Relaxed crystal structures

Ba2CaMnSe4 (P4/mmm), relaxed in r2SCAN:
{"group": "P4/mmm", "cell": {"a": 7.651, "c": 4.261}, "sites": [["Ba", "2e", 0, 0.5, 0.5], ["Ca", "1a", 0, 0, 0], ["Mn", "1c", 0.5, 0.5, 0], ["Se", "4j", 0.259, 0.259, 0]]}

Ba2CaMnSe4 (P21/m), relaxed in r2SCAN:
{"group": "P2_1/m", "cell": {"a": 9.027, "b": 4.384, "c": 12.508, "beta": 107.09}, "sites": [["Ba", "2e", 0.2613, 0.25, 0.0673], ["Ba", "2e", 0.055, 0.75, 0.3319], ["Ca", "2e", 0.5789, 0.75, 0.3917], ["Mn", "2e", 0.6999, 0.25, 0.1926], ["Se", "2e", 0.5495, 0.75, 0.1421], ["Se", "2e", 0.9251, 0.25, 0.1153], ["Se", "2e", 0.3439, 0.25, 0.3581], ["Se", "2e", 0.8123, 0.25, 0.3993]]}

Ba2CaMnSe4 (P2/m), relaxed in r2SCAN:
{"group": "P2/m", "cell": {"a": 7.555, "b": 4.357, "c": 7.577, "beta": 109.54}, "sites": [["Ca", "1a", 0, 0, 0], ["Mn", "1e", 0.5, 0.5, 0], ["Ba", "1f", 0, 0.5, 0.5], ["Ba", "1g", 0.5, 0, 0.5], ["Se", "2m", 0.7272, 0, 0.2092], ["Se", "2n", 0.2466, 0.5, 0.2163]]}

Ba2CaMnSe4 (Cmc21), relaxed in r2SCAN:
{"group": "Cmc2_1", "cell": {"a": 4.36, "b": 14.551, "c": 15.525}, "sites": [["Ba", "4a", 0, 0.3893, 0.233], ["Ba", "4a", 0, 0.1315, 0.4499], ["Ca", "4a", 0, 0.1292, 0.0595], ["Mn", "4a", 0.5, 0.1635, 0.2548], ["Se", "4a", 0, 0.0676, 0.2494], ["Se", "4a", 0.5, 0.0001, 0.0328], ["Se", "4a", 0.5, 0.2588, 0.1229], ["Se", "4a", 0.5, 0.2834, 0.3727]]}

Ba2CaMnSe4 (Pnma), relaxed in r2SCAN:
{"group": "Pnma", "cell": {"a": 17.333, "b": 4.423, "c": 12.415}, "sites": [["Ba", "4c", 0.1872, 0.25, 0.6771], ["Ba", "4c", 0.94, 0.75, 0.6774], ["Ca", "4c", 0.0931, 0.75, 0.9843], ["Mn", "4c", 0.2652, 0.25, 0.9575], ["Se", "4c", 0.2416, 0.75, 0.8656], ["Se", "4c", 0.4015, 0.25, 1.0213], ["Se", "4c", 0.0288, 0.25, 0.8407], ["Se", "4c", 0.1699, 0.25, 0.1052]]}

Ba2CaMnSe4 (P21/m), relaxed in r2SCAN:
{"group": "P2_1/m", "cell": {"a": 9.068, "b": 4.369, "c": 12.091, "beta": 93.31}, "sites": [["Ba", "2e", 0.7789, 0.25, 0.0673], ["Ba", "2e", 0.1109, 0.75, 0.3435], ["Ca", "2e", 0.618, 0.75, 0.3762], ["Mn", "2e", 0.3948, 0.25, 0.1829], ["Se", "2e", 0.5243, 0.75, 0.135], ["Se", "2e", 0.131, 0.25, 0.1171], ["Se", "2e", 0.8394, 0.25, 0.363], ["Se", "2e", 0.3859, 0.25, 0.3875]]}

Ba2CaMnSe4 (P21/m), relaxed in r2SCAN:
{"group": "P2_1/m", "cell": {"a": 8.963, "b": 4.413, "c": 60.064, "beta": 93.55}, "sites": [["Ba", "2e", 0.2487, 0.25, 0.0127], ["Ba", "2e", 0.9484, 0.75, 0.0642], ["Ba", "2e", 0.4578, 0.75, 0.087], ["Ba", "2e", 0.8007, 0.25, 0.1384], ["Ba", "2e", 0.3248, 0.75, 0.1639], ["Ba", "2e", 0.6677, 0.25, 0.2154], ["Ba", "2e", 0.1774, 0.25, 0.238], ["Ba", "2e", 0.879, 0.75, 0.2894], ["Ba", "2e", 0.3625, 0.25, 0.3155], ["Ba", "2e", 0.0716, 0.75, 0.3705], ["Ca", "2e", 0.572, 0.75, 0.3798], ["Ca", "2e", 0.3443, 0.25, 0.4261], ["Ca", "2e", 0.8469, 0.25, 0.4286], ["Ca", "2e", 0.1167, 0.75, 0.4752], ["Ca", "2e", 0.6136, 0.75, 0.4761], ["Mn", "2e", 0.645, 0.25, 0.0411], ["Mn", "2e", 0.1736, 0.25, 0.1101], ["Mn", "2e", 0.9517, 0.75, 0.1922], ["Mn", "2e", 0.4809, 0.75, 0.2615], ["Mn", "2e", 0.7605, 0.25, 0.3402], ["Se", "2e", 0.513, 0.75, 0.0307], ["Se", "2e", 0.8863, 0.25, 0.0221], ["Se", "2e", 0.7204, 0.25, 0.0824], ["Se", "2e", 0.2147, 0.25, 0.0687], ["Se", "2e", 0.0502, 0.75, 0.1205], ["Se", "2e", 0.4307, 0.25, 0.1291], ["Se", "2e", 0.0753, 0.25, 0.1818], ["Se", "2e", 0.6947, 0.75, 0.1732], ["Se", "2e", 0.4056, 0.75, 0.22], ["Se", "2e", 0.9109, 0.75, 0.2336], ["Se", "2e", 0.6129, 0.25, 0.2718], ["Se", "2e", 0.2372, 0.75, 0.2801], ["Se", "2e", 0.6257, 0.75, 0.3304], ["Se", "2e", 0.012, 0.25, 0.3255], ["Se", "2e", 0.3479, 0.25, 0.3753], ["Se", "2e", 0.8046, 0.25, 0.3812], ["Se", "2e", 0.0958, 0.75, 0.4262], ["Se", "2e", 0.593, 0.75, 0.4279], ["Se", "2e", 0.3645, 0.25, 0.4753], ["Se", "2e", 0.8654, 0.25, 0.4763]]}

Ba2CaMnSe4 (P21/m), relaxed in r2SCAN:
{"group": "P2_1/m", "cell": {"a": 9.375, "b": 4.474, "c": 12.1, "beta": 109.12}, "sites": [["Ca", "2e", 0.2875, 0.25, 0.0633], ["Ba", "2e", 0.041, 0.75, 0.2977], ["Ba", "2e", 0.5924, 0.75, 0.3917], ["Mn", "2e", 0.695, 0.25, 0.1733], ["Se", "2e", 0.5509, 0.75, 0.1226], ["Se", "2e", 0.8897, 0.25, 0.0741], ["Se", "2e", 0.3177, 0.25, 0.3204], ["Se", "2e", 0.8379, 0.25, 0.3906]]}

Ba2CaMnSe4 (Pnma), relaxed in r2SCAN:
{"group": "Pnma", "cell": {"a": 7.928, "b": 4.363, "c": 28.476}, "sites": [["Ba", "4c", 0.4202, 0.25, 0.0679], ["Ba", "4c", 0.1513, 0.75, 0.2061], ["Ca", "4c", 0.9203, 0.75, 0.0593], ["Mn", "4c", 0.7737, 0.25, 0.163], ["Se", "4c", 0.6295, 0.75, 0.1328], ["Se", "4c", 0.885, 0.25, 0.2444], ["Se", "4c", 0.7624, 0.25, 0.0009], ["Se", "4c", 0.0601, 0.25, 0.1183]]}
